Relaxed structures from a DFT study of Cu on Ga's site at the Ga core of the 90° Shockley partial in GaAs (F-43m)

They can include metastable forms and reference structures, such as a clean host or a free molecule. Learned potentials proposed many of the starting structures, and made any amorphous part.

The defect in the dipole's cell (As288CuGa287), relaxed in r2SCAN:
576
Lattice="19.6274 -19.6999 0.0151 21.968 19.6999 -0.0305 0 0 16.0337" pbc="T T T"
As 20.448 -16.825 0.017
Ga 22.741 -15.996 0.021
As 15.683 -13.537 0.014
As 22.63 -13.539 0.012
Ga 18.005 -12.714 0.015
Ga 24.911 -12.676 0.006
As 10.98 -10.257 0.025
As 17.971 -10.254 0.009
Ga 20.291 -9.437 0.007
As 20.323 -6.978 0.004
As 27.2 -6.98 -0.002
Ga 22.639 -6.152 0.001
Ga 29.505 -6.195 0.017
Ga 8.632 -6.084 0.021
As 22.758 -3.691 -0.003
As 29.562 -3.738 0.011
As 8.576 -3.612 0.023
Ga 3.837 -2.863 0.025
As 18.485 -0.43 -0.004
Ga 1.138 0.418 0.029
As 35.448 2.825 0.006
As 7.662 2.911 -0.001
As 21.116 2.869 -0.009
As 14.204 2.961 -0.01
Ga 16.544 3.685 -0.009
Ga 23.453 3.711 -0.009
Ga 37.763 3.707 -0.008
As 16.66 6.139 0
As 30.597 6.104 0.032
As 23.572 6.166 -0.004
Ga 18.963 6.961 -0.006
Ga 25.905 6.984 0.002
Ga 32.937 6.955 0.002
As 12.135 9.422 -0.013
As 19.007 9.417 0.001
As 25.952 9.447 0
Ga 14.43 10.21 0.025
Ga 21.308 10.254 -0.006
Ga 28.281 10.278 0.013
As 21.283 12.713 -0.008
As 28.275 12.749 -0.001
Ga 16.691 13.466 -0.009
Ga 23.59 13.543 -0.009
As 23.493 16 -0.016
Ga 18.857 16.798 -0.018
As 3.49 -0.412 0.093
Ga 8.196 0.477 0.109
Ga 13.7 0.559 0.111
Ga 30.58 3.62 0.086
As 14.407 12.649 0.068
Ga 31.873 -3.013 0.215
As 32.431 -0.624 0.726
Cu 11.382 0.637 1.548
As 34.726 -0.616 1.744
As 12.225 -3.598 1.887
As 28.784 -0.472 1.946
Ga 24.305 0.429 1.928
As 10.912 2.917 1.942
As 16.991 -16.819 2.015
Ga 19.298 -15.988 2.02
As 19.175 -13.536 2.015
As 26.051 -13.498 1.994
Ga 14.474 -12.751 2.019
Ga 21.482 -12.717 2.014
As 14.467 -10.27 2.012
As 21.442 -10.261 2.008
As 28.303 -10.241 1.991
Ga 30.614 -9.501 2.001
Ga 9.815 -9.394 2.032
Ga 16.802 -9.439 2.015
Ga 23.742 -9.432 2.008
As 30.606 -7.074 2.007
As 16.839 -6.97 2.016
As 23.768 -6.979 2.003
As 9.83 -6.904 2.025
Ga 19.175 -6.157 2.008
Ga 26.071 -6.169 2
Ga 12.178 -6.07 1.956
As 5.063 -3.654 2.033
As 19.296 -3.696 2.01
As 26.162 -3.712 1.995
Ga 35.109 -3.035 2.009
Ga 21.631 -2.861 1.996
Ga 28.467 -2.929 2.011
Ga 14.628 -2.837 1.968
As 14.987 -0.392 2.001
As 21.946 -0.411 1.975
Ga 17.346 0.414 1.972
Ga 39.288 0.43 1.974
As 4.258 2.872 2.007
As 17.659 2.859 1.992
As 24.619 2.875 1.982
Ga 34.156 3.572 2.01
Ga 19.977 3.691 1.989
Ga 26.995 3.672 1.995
Ga 6.509 3.76 1.982
Ga 13.127 3.804 2.014
As 20.104 6.146 1.997
As 27.079 6.14 1.999
As 34.1 6.071 1.997
As 13.253 6.227 2.004
Ga 29.429 6.944 2.041
Ga 8.704 7.029 1.954
Ga 15.553 6.975 2.009
Ga 22.417 6.986 1.998
As 15.576 9.414 2.023
As 22.467 9.445 2
As 29.46 9.431 2.017
Ga 17.865 10.236 2.006
Ga 24.785 10.276 2.001
As 17.834 12.685 2.006
As 24.774 12.739 1.997
Ga 20.12 13.522 1.996
Ga 27.097 13.582 2.005
As 20.015 15.977 1.985
Ga 22.298 16.816 1.983
As 21.978 19.273 1.988
Ga 32.892 -6.3 2.115
Ga 7.395 -2.772 2.068
Ga 4.728 0.431 2.058
As 31.704 2.773 2.138
As 32.856 -3.869 2.24
As 7.148 -0.31 2.193
Ga 31.03 0.399 2.452
As 11.693 -0.369 3.675
As 38.087 -0.431 3.917
Ga 27.635 0.408 3.899
Ga 35.702 0.414 3.882
Ga 9.852 3.84 3.927
As 20.451 -16.827 4.021
Ga 22.743 -15.998 4.028
As 15.68 -13.549 4.017
As 22.624 -13.546 4.018
Ga 18.003 -12.723 4.017
Ga 24.913 -12.719 4.013
As 10.98 -10.267 4.029
As 17.973 -10.264 4.013
As 24.865 -10.271 4.01
Ga 27.157 -9.468 4.001
Ga 13.307 -9.399 4.01
Ga 20.292 -9.443 4.011
As 20.327 -6.985 4.006
As 27.156 -7.035 4.005
As 13.325 -6.914 3.992
Ga 29.466 -6.329 4.011
Ga 22.639 -6.153 4.004
Ga 15.676 -6.112 4.014
Ga 8.675 -6.005 4.037
As 29.459 -3.914 4
As 36.242 -3.767 4.032
As 22.754 -3.697 3.997
As 15.76 -3.641 4.015
As 8.71 -3.504 4.048
Ga 3.806 -2.872 4.02
Ga 18.137 -2.854 4.004
Ga 25.067 -2.872 3.994
Ga 11.193 -2.741 3.956
As 3.49 -0.415 4.008
As 18.427 -0.404 4.018
As 25.333 -0.419 3.966
Ga 1.16 0.42 3.991
Ga 20.802 0.42 3.988
As 28.138 2.831 4.022
As 14.256 2.862 3.969
As 21.119 2.868 3.989
As 35.419 2.855 3.998
As 7.576 3.01 4.014
Ga 16.546 3.679 4.003
Ga 23.458 3.701 3.986
Ga 37.76 3.695 3.981
As 16.666 6.135 4.01
As 23.579 6.162 3.996
As 9.83 6.264 3.962
Ga 32.938 6.941 4.011
Ga 12.125 7.024 4.003
Ga 18.965 6.958 4.004
Ga 25.912 6.987 4
As 19.007 9.412 4.005
As 12.127 9.452 4.009
As 25.964 9.456 4.001
Ga 14.436 10.196 4.036
Ga 21.305 10.251 4.004
Ga 28.297 10.299 4.013
As 21.277 12.708 4
As 28.309 12.782 4.005
Ga 16.691 13.482 4.018
Ga 23.581 13.536 3.997
As 23.473 15.991 3.989
Ga 18.859 16.817 3.981
Ga 13.954 0.395 4.075
Ga 30.564 3.612 4.133
As 30.591 6.097 4.074
As 14.424 12.625 4.077
Ga 31.668 -3.04 4.243
Ga 8.098 0.625 4.327
As 31.15 -0.636 4.772
Ga 10.322 0.597 5.385
As 28.843 -0.617 5.759
As 34.784 -0.48 5.93
Ga 39.269 0.416 5.93
As 10.923 2.939 5.913
As 16.966 -16.83 6.018
Ga 19.28 -16.001 6.023
As 19.165 -13.546 6.024
As 26.039 -13.498 6.036
Ga 14.512 -12.711 6.022
Ga 21.473 -12.726 6.023
As 21.432 -10.269 6.018
As 14.488 -10.245 6.009
As 28.301 -10.241 6.009
Ga 30.606 -9.478 6.03
Ga 9.816 -9.401 6.034
Ga 16.817 -9.428 6.013
Ga 23.732 -9.441 6.012
As 16.853 -6.967 6.003
As 23.754 -6.991 6.011
As 30.603 -7.047 6.038
As 9.829 -6.913 6.035
Ga 19.185 -6.152 6.006
Ga 26.056 -6.195 6.01
Ga 12.178 -6.072 6.021
As 5.005 -3.702 6.022
As 19.306 -3.695 5.994
As 26.122 -3.749 6.008
As 12.231 -3.594 6.023
Ga 28.422 -3.022 5.984
Ga 21.639 -2.862 5.998
Ga 35.084 -2.944 6.019
Ga 7.31 -2.816 6.021
As 21.944 -0.412 5.987
Ga 24.272 0.441 5.98
As 4.233 2.874 6.027
As 17.679 2.86 6.004
As 24.598 2.884 5.999
Ga 13.209 3.722 5.978
Ga 19.993 3.686 5.998
Ga 26.959 3.699 5.997
Ga 34.236 3.687 6.041
Ga 6.493 3.76 6.033
As 20.112 6.146 6.005
As 34.154 6.149 6.014
As 13.248 6.17 5.99
As 27.066 6.159 6.012
Ga 8.698 7.023 5.977
Ga 15.544 6.961 6.016
Ga 22.423 6.976 6.002
Ga 29.412 6.97 6.049
As 15.572 9.403 6.037
As 22.464 9.434 6.006
As 29.453 9.446 6.025
Ga 17.866 10.222 6.01
Ga 24.78 10.256 6.006
As 17.843 12.669 6.01
As 24.753 12.715 6.002
Ga 20.121 13.53 6.002
Ga 27.069 13.544 6.001
As 20.016 15.988 5.991
Ga 22.301 16.825 5.992
As 21.999 19.286 5.965
Ga 32.9 -6.288 6.091
Ga 14.63 -2.791 6.054
As 6.755 -0.406 6.109
Ga 4.48 0.411 6.069
Ga 17.301 0.415 6.058
As 32.87 -3.854 6.172
As 14.921 -0.34 6.183
As 31.906 2.824 6.153
Ga 32.554 0.443 6.46
As 10.184 -0.399 7.665
Ga 10.82 -2.785 7.92
As 25.48 -0.413 7.927
Ga 27.879 0.422 7.893
Ga 35.943 0.388 7.886
Ga 9.867 3.779 7.932
As 20.432 -16.83 8.034
Ga 22.721 -15.998 8.035
As 15.685 -13.54 8.03
As 22.622 -13.54 8.03
Ga 18.007 -12.716 8.031
Ga 24.902 -12.675 8.024
As 10.98 -10.26 8.041
As 17.972 -10.256 8.023
As 24.875 -10.231 8.02
Ga 13.317 -9.431 8.019
Ga 20.291 -9.436 8.022
Ga 27.176 -9.422 8.009
As 13.361 -6.963 7.996
As 20.324 -6.976 8.016
As 27.197 -6.975 8.017
Ga 29.504 -6.194 8.034
Ga 8.598 -6.122 8.038
Ga 15.706 -6.149 8.013
Ga 22.639 -6.148 8.015
As 36.235 -3.792 8.007
As 8.508 -3.666 8.04
As 15.833 -3.693 8.002
As 22.756 -3.686 8.008
As 29.561 -3.736 8.028
Ga 3.817 -2.868 8.039
Ga 18.187 -2.872 8.008
Ga 25.074 -2.856 8.004
As 18.528 -0.428 7.996
As 38.246 -0.435 7.973
Ga 1.117 0.413 8.049
Ga 20.842 0.422 7.989
As 35.45 2.823 8.023
As 7.627 2.878 8.009
As 21.127 2.871 8.006
As 28.171 2.86 7.98
As 14.353 3.005 8.003
Ga 23.457 3.709 8.006
Ga 37.765 3.703 8.009
Ga 16.631 3.754 8.009
As 30.595 6.103 8.048
As 9.832 6.214 7.968
As 16.704 6.188 8.018
As 23.572 6.163 8.012
Ga 12.13 6.985 7.991
Ga 18.996 6.993 8.012
Ga 25.903 6.977 8.018
Ga 32.936 6.953 8.019
As 12.13 9.416 8.004
As 19.021 9.439 8.018
As 25.943 9.437 8.016
Ga 14.427 10.208 8.041
Ga 21.318 10.266 8.011
Ga 28.27 10.259 8.03
As 21.283 12.72 8.009
As 28.248 12.722 8.015
Ga 16.691 13.465 8.008
Ga 23.587 13.543 8.008
As 23.48 15.998 8.001
Ga 18.86 16.799 8
As 3.456 -0.419 8.11
Ga 7.902 0.395 8.095
Ga 30.578 3.619 8.101
As 14.406 12.647 8.084
Ga 31.874 -3.013 8.232
Ga 13.879 0.621 8.258
As 32.433 -0.624 8.743
Ga 11.643 0.615 9.3
As 34.729 -0.616 9.761
As 12.248 -3.583 9.868
Ga 24.311 0.431 9.946
As 10.963 2.934 9.915
As 16.99 -16.821 10.036
Ga 19.296 -15.99 10.043
As 19.174 -13.537 10.035
As 26.042 -13.505 10.01
Ga 14.475 -12.757 10.035
Ga 21.479 -12.717 10.033
As 14.472 -10.278 10.027
As 21.439 -10.26 10.026
As 28.3 -10.246 10.005
Ga 30.61 -9.501 10.016
Ga 9.817 -9.395 10.049
Ga 16.805 -9.444 10.03
Ga 23.739 -9.428 10.025
As 30.604 -7.074 10.023
As 16.846 -6.976 10.029
As 23.765 -6.975 10.02
As 9.833 -6.905 10.035
Ga 19.18 -6.157 10.024
Ga 26.068 -6.162 10.016
Ga 12.184 -6.064 9.96
As 19.307 -3.696 10.023
As 26.159 -3.706 10.011
Ga 35.11 -3.036 10.026
Ga 21.639 -2.857 10.012
Ga 28.464 -2.927 10.027
Ga 14.685 -2.818 9.982
As 28.779 -0.469 9.961
As 15.212 -0.406 10.038
As 21.957 -0.408 9.994
Ga 17.494 0.41 10.024
Ga 39.295 0.428 10.002
As 4.237 2.868 10.023
As 17.705 2.868 10.013
As 24.62 2.877 10.002
Ga 34.156 3.57 10.027
Ga 20.006 3.699 10.015
Ga 26.995 3.673 10.014
Ga 6.489 3.752 9.982
Ga 13.203 3.822 9.979
As 27.079 6.141 10.018
As 34.1 6.069 10.014
As 13.264 6.241 10.015
As 20.12 6.154 10.016
Ga 8.695 7.024 9.961
Ga 15.567 6.986 10.022
Ga 22.427 6.989 10.017
As 15.579 9.422 10.041
As 22.469 9.446 10.018
As 29.461 9.429 10.034
Ga 17.869 10.242 10.024
Ga 24.784 10.272 10.019
As 17.836 12.69 10.024
As 24.764 12.732 10.016
Ga 20.122 13.526 10.016
Ga 27.084 13.568 10.022
As 20.016 15.979 10.005
Ga 22.299 16.817 10.007
As 21.99 19.275 10.028
Ga 32.891 -6.301 10.132
As 5.033 -3.672 10.05
Ga 7.355 -2.798 10.086
Ga 4.658 0.421 10.098
Ga 29.43 6.943 10.059
As 7.035 -0.346 10.24
As 31.702 2.773 10.155
As 32.856 -3.869 10.257
Ga 31.027 0.399 10.466
As 11.776 -0.376 11.597
Ga 11.203 -2.763 11.925
As 38.086 -0.431 11.939
Ga 27.635 0.409 11.919
Ga 35.701 0.414 11.9
Ga 9.84 3.82 11.933
As 20.455 -16.827 12.047
As 15.679 -13.55 12.037
As 22.624 -13.547 12.038
Ga 18.003 -12.723 12.036
Ga 24.912 -12.719 12.03
As 10.982 -10.268 12.046
As 17.973 -10.265 12.032
As 24.864 -10.272 12.026
Ga 27.156 -9.465 12.013
Ga 13.31 -9.405 12.02
Ga 20.291 -9.443 12.03
As 20.327 -6.985 12.025
As 27.154 -7.033 12.019
As 13.334 -6.922 11.992
Ga 29.465 -6.329 12.026
Ga 22.638 -6.151 12.023
Ga 15.687 -6.125 12.028
Ga 8.683 -6.006 12.046
As 29.457 -3.913 12.015
As 15.788 -3.66 12.025
As 22.754 -3.695 12.017
As 8.715 -3.499 12.05
Ga 18.162 -2.858 12.023
Ga 25.067 -2.869 12.014
As 25.332 -0.416 11.989
Ga 1.173 0.42 12.043
Ga 14.055 0.393 12.011
Ga 20.854 0.421 12.034
As 28.138 2.832 12.041
As 14.271 2.868 11.966
As 21.132 2.872 12.02
As 35.418 2.856 12.016
As 7.571 2.991 12.009
Ga 16.562 3.684 12.006
Ga 23.467 3.705 12.013
Ga 37.76 3.694 12.001
As 16.672 6.139 12.023
As 9.836 6.249 11.956
As 23.584 6.166 12.017
Ga 32.938 6.94 12.028
Ga 12.127 7.026 12.012
Ga 18.971 6.962 12.018
Ga 25.917 6.99 12.02
As 19.009 9.415 12.023
As 12.125 9.452 12.023
As 25.967 9.459 12.02
Ga 21.307 10.253 12.022
Ga 28.3 10.302 12.029
As 21.279 12.71 12.02
As 28.313 12.786 12.02
Ga 16.691 13.482 12.037
Ga 23.583 13.537 12.018
As 23.477 15.993 12.012
Ga 18.859 16.817 12.002
Ga 22.748 -16 12.051
As 36.242 -3.767 12.05
Ga 3.811 -2.872 12.05
As 3.511 -0.413 12.088
As 18.504 -0.413 12.075
As 30.591 6.097 12.092
Ga 14.436 10.195 12.053
As 14.424 12.625 12.095
Ga 30.563 3.612 12.15
Ga 31.667 -3.04 12.259
Ga 8.105 0.606 12.304
As 31.148 -0.636 12.786
Ga 10.369 0.63 13.277
As 28.843 -0.618 13.777
As 34.779 -0.48 13.946
As 10.902 2.961 13.925
As 16.969 -16.828 14.039
Ga 19.284 -16 14.045
As 19.166 -13.544 14.044
As 26.05 -13.498 14.047
Ga 14.511 -12.709 14.04
Ga 21.474 -12.725 14.042
As 21.433 -10.269 14.036
As 14.486 -10.243 14.026
As 28.305 -10.242 14.016
Ga 30.609 -9.477 14.046
Ga 16.817 -9.43 14.033
Ga 23.733 -9.442 14.028
As 16.854 -6.97 14.025
As 23.754 -6.991 14.028
As 9.836 -6.907 14.046
Ga 19.186 -6.156 14.028
Ga 26.057 -6.196 14.027
Ga 12.188 -6.084 14.014
As 26.122 -3.75 14.025
As 5.037 -3.683 14.042
As 19.309 -3.7 14.022
As 12.251 -3.608 14
Ga 28.422 -3.023 14.001
Ga 21.643 -2.864 14.024
Ga 35.082 -2.944 14.036
Ga 7.355 -2.802 14.049
Ga 14.64 -2.829 14.047
As 21.962 -0.416 14.034
Ga 24.285 0.441 14.014
Ga 39.265 0.418 13.953
As 4.261 2.877 14.047
As 17.656 2.858 14.024
As 24.604 2.885 14.024
Ga 13.182 3.732 13.952
Ga 19.983 3.686 14.021
Ga 26.963 3.701 14.018
Ga 6.521 3.762 14.043
As 20.106 6.144 14.024
As 34.154 6.149 14.031
As 13.244 6.177 14.001
As 27.069 6.162 14.031
Ga 8.707 7.023 13.979
Ga 15.542 6.958 14.027
Ga 22.421 6.978 14.021
As 22.467 9.437 14.024
As 29.456 9.45 14.042
Ga 17.865 10.219 14.027
Ga 24.785 10.264 14.024
As 17.843 12.666 14.028
As 24.766 12.724 14.02
Ga 20.121 13.529 14.021
Ga 27.086 13.56 14.02
As 20.017 15.987 14.01
Ga 22.303 16.825 14.014
As 21.995 19.284 13.996
Ga 9.818 -9.397 14.05
As 30.603 -7.047 14.054
Ga 32.899 -6.288 14.109
Ga 4.582 0.422 14.128
Ga 17.308 0.415 14.072
Ga 34.235 3.688 14.057
Ga 29.415 6.973 14.068
As 15.571 9.401 14.054
As 32.868 -3.853 14.188
As 6.909 -0.378 14.206
As 14.9 -0.373 14.153
As 31.905 2.824 14.17
Ga 32.55 0.443 14.475
As 10.688 -0.314 15.602
Ga 10.923 -2.754 15.93
Ga 27.887 0.421 15.913
Ga 35.936 0.39 15.901
As 24.879 -10.232 16.034
Ga 13.316 -9.424 16.035
Ga 27.181 -9.427 16.023
As 13.354 -6.954 16.013
Ga 15.7 -6.148 16.032
As 36.233 -3.793 16.023
As 15.816 -3.691 16.027
Ga 18.172 -2.878 16.029
Ga 25.076 -2.86 16.025
As 25.491 -0.417 15.953
As 38.234 -0.437 15.987
Ga 20.817 0.421 16.016
As 28.175 2.859 15.999
Ga 9.896 3.822 15.993
As 9.839 6.247 15.979
Ga 12.137 6.993 16.013
